Relaxed structures: P-3m1 La2O3(0001) on P21/c La2Si2O7(001)

7 cells of La2O3(0001) on 2 of La2Si2O7(001), with [1-540] along [110]; the film is strained by +4.5% and −2.7% in the plane and −0.9% along its normal. The learned potential PET-MAD placed the film on the substrate, for up to three pairs of terminations. DFT then relaxed up to 6 Å on each side of the interface, with the rest of the substrate held and the rest of the film rigid, and the same atoms of each slab alone.

The interface (66 La, 147 O and 24 Si atoms), relaxed in r2SCAN+rVV10:
237
Lattice="5.4243 8.7458 0 -5.4243 8.7458 0 0 0 50.4" pbc="T T F"
O -1.926 3.251 6.508
O -1.926 11.997 6.508
La -3.741 10.898 7.046
La 1.684 10.898 7.046
O 0.544 3.92 7.132
O 0.544 12.666 7.132
Si -1.016 4.219 7.451
O -1.374 5.777 7.486
Si -1.016 12.964 7.451
O -1.374 14.523 7.486
O 0.098 1.232 8.72
O -4.178 6.981 8.656
O 1.246 6.981 8.656
La -1.108 7.543 8.743
La 4.316 7.543 8.743
O 0.098 9.978 8.72
O -1.272 3.617 8.995
O -2.484 9.982 8.953
O 2.94 9.982 8.953
O -1.272 12.363 8.995
Si -1.139 2.062 9.42
Si -1.139 10.808 9.42
Si -3.954 6.635 10.199
Si 1.471 6.635 10.199
O 1.414 5.079 10.67
O -2.571 7.35 10.703
O 2.853 7.35 10.703
O 1.414 13.825 10.67
O 0.222 7.448 10.925
O 0.222 16.194 10.925
O -0.895 1.913 11.006
La -3.961 9.674 10.968
La 1.464 9.674 10.968
O -0.895 10.659 11.006
O -3.46 11.619 12.097
O 1.965 11.619 12.097
Si 1.575 4.435 12.161
Si 1.575 13.18 12.161
La -1.223 7.076 12.848
La 4.201 7.076 12.848
O 0.219 4.668 13.041
O -2.616 5.109 12.975
O 2.808 5.109 12.975
O 0.219 13.414 13.041
O -2.697 9.041 13.138
O 2.728 9.041 13.138
O 0.138 0.736 13.204
O 0.138 9.482 13.204
La -1.255 2.703 13.332
La -1.255 11.449 13.332
Si -4.053 8.808 14.019
Si 1.371 8.808 14.019
O -4.443 7.246 14.082
O 0.981 7.246 14.082
O -1.645 6.428 15.147
O 3.78 6.428 15.147
La 1.495 5.317 15.203
La 1.495 14.063 15.203
O -2.654 11.843 15.338
O 2.77 11.843 15.338
O -3.883 9.431 15.512
O 1.542 9.431 15.512
O 0.181 3.019 15.594
O 0.181 11.764 15.594
Si -3.879 10.971 16.018
Si 1.545 10.971 16.018
Si -1.358 6.52 16.73
Si -1.358 15.266 16.73
O 0.006 5.727 17.154
O -1.354 8.061 17.236
O 4.07 8.061 17.236
O 0.006 14.473 17.154
O -2.583 5.648 17.41
O 2.841 5.648 17.41
La -1.307 3.428 17.546
La -1.307 12.174 17.546
O -3.592 11.064 17.601
O 1.832 11.064 17.601
O -0.794 1.5 18.666
Si -1.184 8.684 18.729
Si 4.24 8.684 18.729
O -0.794 10.246 18.666
La 1.442 6.043 19.416
La 1.442 14.788 19.416
O 0.049 8.01 19.544
O 0.049 16.756 19.544
O -2.54 8.451 19.61
O 2.884 8.451 19.61
O -0.031 4.078 19.707
O -0.031 12.824 19.707
O -2.621 12.383 19.773
O 2.803 12.383 19.773
La -4.014 10.415 19.9
La 1.41 10.415 19.9
Si -1.381 4.291 20.623
Si -1.396 13.074 20.583
O -1.76 14.64 20.606
O -1.81 5.851 20.71
O -0.08 1.284 21.742
O 0.88 6.354 21.687
La -1.204 7.852 21.714
La 4.235 7.86 21.737
O 0.99 15.368 21.768
O 0.006 10.123 21.892
O -1.239 3.668 22.136
O -2.638 10.087 22.055
O -1.276 12.454 22.097
Si -1.311 10.885 22.534
Si -1.05 2.142 22.745
O 2.926 10.105 22.688
Si 1.299 6.452 23.226
Si -4.104 6.747 23.327
O 2.813 6.922 23.469
O -2.68 7.483 23.659
O 0.231 7.544 23.84
O 0.168 16.462 23.973
O 1 5.021 24.052
O -1.211 10.659 24.136
O 1.427 14.027 24.07
O -0.367 2.133 24.206
La -3.737 9.783 24.448
La 1.142 10.226 24.374
La -1.197 6.059 25.143
Si 1.437 4.416 25.545
La 3.688 7.434 25.557
O -3.307 11.721 25.739
Si 1.131 13.757 25.664
O 2.169 9.046 25.902
O 1.167 12.178 25.951
O 2.424 5.537 26.173
O -0.255 14.407 26.17
O 0.078 4.422 26.452
O -3.135 5.784 26.517
O -0.507 7.082 26.933
O -3.973 9.011 26.861
La -1.168 12.416 27.413
O -0.283 10.29 27.598
O 3.722 11.078 27.779
La 0.541 2.268 27.951
La 1.949 9.621 28.135
La -1.725 8.611 28.153
La 1.185 6.01 28.253
O 3.24 7.421 28.283
La 0.322 15.959 28.297
La -2.539 4.35 28.39
O 2.294 3.931 28.683
O 0.116 13.73 28.911
O -0.48 4.396 29.502
O -0.096 0.478 29.594
O -2.997 6.845 29.571
O 0.43 7.985 29.604
O 1.837 11.503 29.878
O -2.247 10.132 29.973
La 3.235 7.444 31.132
La -2.952 12.271 31.087
La -1.438 2.403 31.179
La -0.706 6.204 31.215
La -3.73 8.694 31.232
La 0.037 9.911 31.168
La 0.931 13.567 31.188
O 1.677 5.788 31.568
O -0.014 15.698 31.724
O 2.432 9.439 31.79
O -0.731 12.06 31.827
O 0.824 2.114 31.869
O -2.25 4.527 31.868
O -1.464 8.253 31.961
O -1.409 2.381 33.635
O -0.634 6.13 33.635
O 3.241 7.379 33.635
O -3.733 8.628 33.635
O 0.141 9.878 33.635
O -2.958 12.377 33.635
O 0.916 13.626 33.635
La 0.851 2.01 34.276
La -2.249 4.508 34.276
La 1.626 5.758 34.276
La -1.474 8.257 34.276
La 2.4 9.506 34.276
La -0.699 12.005 34.276
La 0.076 15.753 34.276
O 0.123 4.059 35.757
O -2.977 6.558 35.757
O 0.898 7.807 35.757
O 4.772 9.057 35.757
O -2.202 10.306 35.757
O 1.672 11.556 35.757
O -1.427 14.054 35.757
La -1.376 2.368 37.233
La -0.601 6.116 37.233
La 3.274 7.366 37.233
La -3.7 8.615 37.233
La 0.174 9.864 37.233
La -2.925 12.363 37.233
La 0.949 13.613 37.233
O 0.882 1.995 37.877
O -2.217 4.494 37.877
O 1.657 5.744 37.877
O -1.443 8.242 37.877
O 2.432 9.492 37.877
O -0.668 11.99 37.877
O 0.107 15.739 37.877
O -1.363 2.354 39.642
O -0.588 6.103 39.642
O 3.287 7.352 39.642
O -3.687 8.601 39.642
O 0.187 9.851 39.642
O -2.912 12.35 39.642
O 0.962 13.599 39.642
La 0.897 1.982 40.303
La -2.202 4.481 40.303
La 1.672 5.73 40.303
La -1.428 8.229 40.303
La 2.447 9.479 40.303
La -0.653 11.977 40.303
La 0.122 15.726 40.303
O 0.208 4.009 41.78
O -2.891 6.508 41.78
O 0.983 7.757 41.78
O 4.858 9.006 41.78
O -2.116 10.256 41.78
O 1.758 11.505 41.78
O -1.341 14.004 41.78
La -1.135 2.23 43.328
La -0.36 5.978 43.328
La 3.514 7.228 43.328
La -3.46 8.477 43.328
La 0.415 9.726 43.328
La -2.685 12.225 43.328
La 1.19 13.475 43.328
O 1.11 1.861 43.922
O -1.99 4.359 43.922
O 1.885 5.609 43.922
O -1.215 8.107 43.922
O 2.659 9.357 43.922
O -0.44 11.856 43.922
O 0.335 15.604 43.922

The strained slab of P-3m1 La2O3(0001) alone (42 La and 63 O atoms), relaxed in r2SCAN+rVV10:
105
Lattice="5.4243 8.7458 0 -5.4243 8.7458 0 0 0 30.24" pbc="T T F"
O -0.842 6.268 7.002
O 3.793 11.24 6.995
O 3.007 7.464 7.088
O -0.055 10.018 7.059
O 0.71 13.763 7.126
O 2.24 3.734 7.223
O -3.951 8.755 7.236
La 0.571 2.124 7.697
La -2.412 4.627 7.657
La 1.372 5.879 7.674
La -1.626 8.375 7.683
La 2.219 9.622 7.658
La -0.875 12.11 7.695
La -0.164 15.851 7.698
O -0.151 4.136 9.112
O 0.718 7.856 9.147
O 4.54 9.15 9.134
O -2.959 6.583 9.246
O 1.609 11.597 9.192
O -1.445 14.128 9.232
O -2.139 10.347 9.27
La -1.466 2.394 10.676
La -0.689 6.136 10.672
La 3.223 7.391 10.674
La -3.707 8.644 10.663
La 0.107 9.893 10.668
La -2.932 12.385 10.665
La 0.907 13.652 10.664
O 0.847 2.026 11.256
O 1.615 5.75 11.279
O -1.488 8.262 11.348
O 2.377 9.497 11.328
O -0.698 12.029 11.332
O 0.079 15.794 11.294
O -2.276 4.506 11.352
O -1.401 2.377 13.1
O -0.626 6.125 13.1
O 3.248 7.374 13.1
O -3.726 8.624 13.1
O 0.149 9.873 13.1
O -2.951 12.372 13.1
O 0.924 13.621 13.1
La 0.858 2.005 13.742
La -2.241 4.504 13.742
La 1.633 5.753 13.742
La -1.466 8.252 13.742
La 2.408 9.501 13.742
La -0.692 12 13.742
La 0.083 15.748 13.742
O 0.13 4.054 15.222
O -2.969 6.553 15.222
O 0.905 7.803 15.222
O 4.78 9.052 15.222
O -2.194 10.302 15.222
O 1.68 11.551 15.222
O -1.419 14.05 15.222
La -1.368 2.363 16.698
La -0.593 6.112 16.698
La 3.282 7.361 16.698
La -3.692 8.61 16.698
La 0.182 9.86 16.698
La -2.918 12.359 16.698
La 0.957 13.608 16.698
O 0.89 1.991 17.342
O -2.21 4.489 17.342
O 1.665 5.739 17.342
O -1.435 8.238 17.342
O 2.44 9.487 17.342
O -0.66 11.986 17.342
O 0.115 15.734 17.342
O -1.355 2.35 19.107
O -0.58 6.098 19.107
O 3.295 7.347 19.107
O -3.68 8.597 19.107
O 0.195 9.846 19.107
O -2.905 12.345 19.107
O 0.97 13.594 19.107
La 0.905 1.978 19.768
La -2.195 4.476 19.768
La 1.68 5.726 19.768
La -1.42 8.225 19.768
La 2.455 9.474 19.768
La -0.645 11.973 19.768
La 0.13 15.721 19.768
O 0.216 4.004 21.245
O -2.883 6.503 21.245
O 0.991 7.752 21.245
O 4.866 9.002 21.245
O -2.109 10.251 21.245
O 1.766 11.501 21.245
O -1.334 13.999 21.245
La -1.127 2.225 22.793
La -0.352 5.974 22.793
La 3.522 7.223 22.793
La -3.452 8.473 22.793
La 0.423 9.722 22.793
La -2.677 12.221 22.793
La 1.197 13.47 22.793
O 1.117 1.856 23.387
O -1.982 4.355 23.387
O 1.892 5.604 23.387
O -1.207 8.103 23.387
O 2.667 9.352 23.387
O -0.433 11.851 23.387
O 0.342 15.599 23.387

The interface (66 La, 147 O and 24 Si atoms), relaxed in r2SCAN+rVV10:
237
Lattice="5.4243 8.7458 0 -5.4243 8.7458 0 0 0 51.2" pbc="T T F"
O -0.005 4.089 6.598
O -0.005 12.835 6.598
La 1.495 5.597 6.848
O -2.684 12.591 6.767
O 2.74 12.591 6.767
La 1.495 14.343 6.848
Si -1.318 4.247 7.496
Si -1.318 12.992 7.496
O -1.51 5.895 7.733
O -1.51 14.64 7.733
O -1.134 3.49 8.93
O 1.218 6.728 8.895
O -1.134 12.236 8.93
O 1.218 15.474 8.895
La -1.241 7.782 9.13
La 4.183 7.782 9.13
O 0.071 1.001 9.184
O 0.071 9.747 9.184
O -2.416 9.898 9.518
O 3.008 9.898 9.518
Si -1.078 2.062 9.702
Si -1.078 10.808 9.702
Si -4.023 6.577 10.501
Si 1.401 6.577 10.501
O 1.389 5.036 10.974
O -2.671 7.328 10.992
O 2.753 7.328 10.992
O 1.389 13.782 10.974
O 0.139 7.409 11.136
O 0.139 16.154 11.136
La -4.012 9.739 11.245
La 1.412 9.739 11.245
O -0.738 2.287 11.278
O -0.738 11.032 11.278
O -3.46 11.619 12.415
O 1.965 11.619 12.415
Si 1.575 4.435 12.479
Si 1.575 13.18 12.479
La -1.223 7.076 13.166
La 4.201 7.076 13.166
O -2.616 5.109 13.293
O 2.808 5.109 13.293
O 0.219 4.668 13.359
O 0.219 13.414 13.359
O 0.138 0.736 13.522
O -2.697 9.041 13.456
O 2.728 9.041 13.456
O 0.138 9.482 13.522
La -1.255 2.703 13.65
La -1.255 11.449 13.65
Si -4.053 8.808 14.337
Si 1.371 8.808 14.337
O -4.443 7.246 14.4
O 0.981 7.246 14.4
La 1.495 5.317 15.52
O -1.645 6.428 15.465
O 3.78 6.428 15.465
La 1.495 14.063 15.52
O -2.654 11.843 15.656
O 2.77 11.843 15.656
O -3.883 9.431 15.83
O 1.542 9.431 15.83
O 0.181 3.019 15.912
O 0.181 11.764 15.912
Si -3.879 10.971 16.336
Si 1.545 10.971 16.336
Si -1.358 6.52 17.048
Si -1.358 15.266 17.048
O 0.006 5.727 17.472
O 0.006 14.473 17.472
O -1.354 8.061 17.554
O 4.07 8.061 17.554
O -2.583 5.648 17.728
O 2.841 5.648 17.728
La -1.307 3.428 17.863
O -3.592 11.064 17.919
O 1.832 11.064 17.919
La -1.307 12.174 17.863
O -0.794 1.5 18.984
Si -1.184 8.684 19.047
Si 4.24 8.684 19.047
O -0.794 10.246 18.984
La 1.442 6.043 19.734
La 1.442 14.788 19.734
O 0.049 8.01 19.862
O -2.54 8.451 19.928
O 2.884 8.451 19.928
O 0.049 16.756 19.862
O -0.031 4.078 20.025
O -0.031 12.824 20.025
O -2.621 12.383 20.091
O 2.803 12.383 20.091
La -4.014 10.415 20.218
La 1.41 10.415 20.218
Si -1.389 4.321 20.907
O 3.615 5.874 20.936
Si -1.389 13.07 20.899
O -1.808 5.866 20.995
O 0.89 6.536 22.088
La -1.25 7.834 22.091
La 4.157 7.763 22.12
O 0.88 15.221 22.108
O 0.054 1.307 22.179
O 0.062 10.119 22.224
O -1.21 3.685 22.434
O 2.825 10.139 22.368
O -2.576 10.182 22.429
O -1.218 12.482 22.423
Si -1.211 2.096 22.809
Si -1.199 10.927 22.875
Si -4.204 6.783 23.659
Si 1.189 6.802 23.653
O -2.83 7.631 23.847
O 2.564 7.618 23.894
O 0.081 7.885 24.172
O 0.105 16.617 24.162
O -1.04 1.886 24.409
O 1.004 5.361 24.444
La -3.95 9.736 24.363
La 1.469 9.813 24.353
O -0.976 10.716 24.466
O 1.176 14.194 24.56
O 1.762 3.109 25.592
La -1.067 3.872 25.631
O 1.861 11.989 25.595
Si 1.734 4.757 25.786
Si 1.572 13.567 26.008
O 3.151 5.375 26.107
La -1.127 12.033 26.433
O -2.478 5.461 26.583
O 0.695 4.95 27.02
O 0.373 13.736 27.069
O -1.053 2.962 27.692
O 3.718 8.11 27.957
O -3.241 9.338 27.952
O 0.434 10.768 27.964
O -2.17 12.551 28.441
La 2.413 6.27 28.51
La 1.163 2.689 28.581
O 0.168 7.139 28.639
La 0.489 16.469 28.631
La 2.894 10.139 28.776
La -1.391 5.438 28.864
La -0.968 9.104 28.891
La 0.214 12.795 29.385
O 1.705 14.63 29.396
O -0.169 1.015 30.002
O 0.557 4.507 30.122
O -1.116 14.831 30.112
O 2.454 11.996 30.312
O 1.875 8.712 30.526
O -1.833 7.481 30.605
O -1.147 10.82 30.623
La 0.266 6.889 31.811
La 4.03 8.059 31.829
La -0.556 3.035 31.866
La -3.482 5.699 31.867
La -2.711 9.316 31.943
La 1.072 10.543 31.942
La -2.1 13.041 31.875
O 0.209 12.834 32.338
O -4.462 7.731 32.444
O -1.304 5.18 32.5
O 2.505 6.381 32.525
O -3.689 11.437 32.485
O 3.352 10.172 32.616
O -0.504 8.908 32.663
O -0.473 3.058 34.33
O 0.302 6.806 34.33
O 4.176 8.056 34.33
O -2.798 9.305 34.33
O 1.077 10.555 34.33
O -2.023 13.053 34.33
O 1.852 14.303 34.33
La -1.313 5.185 34.971
La 2.561 6.435 34.971
La -4.413 7.684 34.971
La -0.538 8.933 34.971
La 3.336 10.183 34.971
La -3.638 11.432 34.971
La 0.237 12.682 34.971
O 0.284 0.988 36.451
O 1.059 4.736 36.451
O -2.041 7.235 36.451
O 1.833 8.484 36.451
O -1.266 10.983 36.451
O 2.608 12.232 36.451
O -0.491 14.731 36.451
La -0.44 3.045 37.927
La 0.335 6.793 37.927
La 4.21 8.043 37.927
La -2.764 9.292 37.927
La 1.11 10.541 37.927
La -1.989 13.04 37.927
La 1.885 14.289 37.927
O -1.282 5.171 38.572
O 2.593 6.42 38.572
O -4.381 7.67 38.572
O -0.507 8.919 38.572
O 3.368 10.168 38.572
O -3.606 11.418 38.572
O 0.268 12.667 38.572
O -0.427 3.031 40.337
O 0.348 6.779 40.337
O 4.223 8.029 40.337
O -2.751 9.278 40.337
O 1.123 10.527 40.337
O -1.976 13.026 40.337
O 1.898 14.276 40.337
La -1.267 5.158 40.997
La 2.608 6.407 40.997
La -4.366 7.657 40.997
La -0.492 8.906 40.997
La 3.383 10.155 40.997
La -3.591 11.405 40.997
La 0.283 12.654 40.997
O 0.37 0.937 42.475
O 1.144 4.686 42.475
O -1.955 7.184 42.475
O 1.919 8.434 42.475
O -1.18 10.933 42.475
O 2.694 12.182 42.475
O -0.405 14.681 42.475
La -0.199 2.907 44.023
La -3.299 5.406 44.023
La 0.576 6.655 44.023
La 4.45 7.904 44.023
La -2.524 9.154 44.023
La 1.351 10.403 44.023
La -1.749 12.902 44.023
O -1.054 5.036 44.616
O 2.82 6.285 44.616
O -4.154 7.535 44.616
O -0.279 8.784 44.616
O 3.595 10.034 44.616
O -3.379 11.283 44.616
O 0.496 12.533 44.616
